Relaxed crystal structures

CoTeI (Pmmn), relaxed in r2SCAN+rVV10:
{"group": "Pmmn", "origin": 2, "cell": {"a": 3.763, "b": 5.116, "c": 8.181}, "sites": [["Co", "2a", 0.25, 0.25, 0.1377], ["Te", "2b", 0.25, 0.75, 0.0695], ["I", "2b", 0.25, 0.75, 0.6458]]}

TiOI (Pmmn), relaxed in r2SCAN+rVV10:
{"group": "Pmmn", "origin": 2, "cell": {"a": 3.701, "b": 3.813, "c": 9.084}, "sites": [["Ti", "2a", 0.25, 0.25, 0.0944], ["O", "2b", 0.25, 0.75, 0.0413], ["I", "2b", 0.25, 0.75, 0.6788]]}

TiSeI (P3m1), relaxed in r2SCAN+rVV10:
{"group": "P3m1", "cell": {"a": 3.779, "c": 6.42}, "sites": [["Ti", "1a", 0, 0, 0], ["Se", "1b", "1/3", "2/3", 0.2055], ["I", "1c", "2/3", "1/3", 0.7095]]}

NiSeI (P3m1), relaxed in r2SCAN+rVV10:
{"group": "P3m1", "cell": {"a": 3.701, "c": 5.695}, "sites": [["Ni", "1a", 0, 0, 0], ["Se", "1b", "1/3", "2/3", 0.2103], ["I", "1c", "2/3", "1/3", 0.7162]]}

YFeI (P-3m1), relaxed in r2SCAN+rVV10:
{"group": "P-3m1", "cell": {"a": 3.945, "c": 11.718}, "sites": [["Y", "2c", 0, 0, 0.167], ["Fe", "2d", "1/3", "2/3", -0.0037], ["I", "2d", "1/3", "2/3", 0.3497]]}

YMnI (P-3m1), relaxed in r2SCAN+rVV10:
{"group": "P-3m1", "cell": {"a": 4.062, "c": 11.879}, "sites": [["Y", "2c", 0, 0, 0.1799], ["Mn", "2d", "1/3", "2/3", -0.0075], ["I", "2d", "1/3", "2/3", 0.3538]]}

LaMnI (P-3m1), relaxed in r2SCAN+rVV10:
{"group": "P-3m1", "cell": {"a": 4.265, "c": 12.323}, "sites": [["La", "2c", 0, 0, 0.1866], ["Mn", "2d", "1/3", "2/3", -0.0089], ["I", "2d", "1/3", "2/3", 0.3624]]}

YCrI (P-3m1), relaxed in r2SCAN+rVV10:
{"group": "P-3m1", "cell": {"a": 4.153, "c": 11.806}, "sites": [["Y", "2c", 0, 0, 0.1773], ["Cr", "2d", "1/3", "2/3", -0.0015], ["I", "2d", "1/3", "2/3", 0.3531]]}

FeTeI (Pmmn), relaxed in r2SCAN+rVV10:
{"group": "Pmmn", "origin": 2, "cell": {"a": 3.813, "b": 5.519, "c": 8.469}, "sites": [["Fe", "2a", 0.25, 0.25, 0.1383], ["Te", "2b", 0.25, 0.75, 0.0955], ["I", "2b", 0.25, 0.75, 0.6341]]}

VSI (P21/m), relaxed in r2SCAN+rVV10:
{"group": "P2_1/m", "cell": {"a": 4.83, "b": 3.71, "c": 8.572, "beta": 90.08}, "sites": [["V", "2e", 0.1946, 0.25, 0.103], ["S", "2e", 0.7273, 0.25, 0.0765], ["I", "2e", 0.7524, 0.25, 0.6631]]}

NbSeI (R3m), relaxed in r2SCAN+rVV10:
{"group": "R3m", "cell": {"a": 7.74, "c": 18.407}, "sites": [["Nb", "3a", 0, 0, 0], ["Nb", "9b", 0.1348, 0.8652, 0.8785], ["Se", "3a", 0, 0, 0.7806], ["Se", "9b", 0.1548, 0.8452, 0.6166], ["I", "3a", 0, 0, 0.2847], ["I", "9b", 0.1627, 0.8373, 0.1165]]}
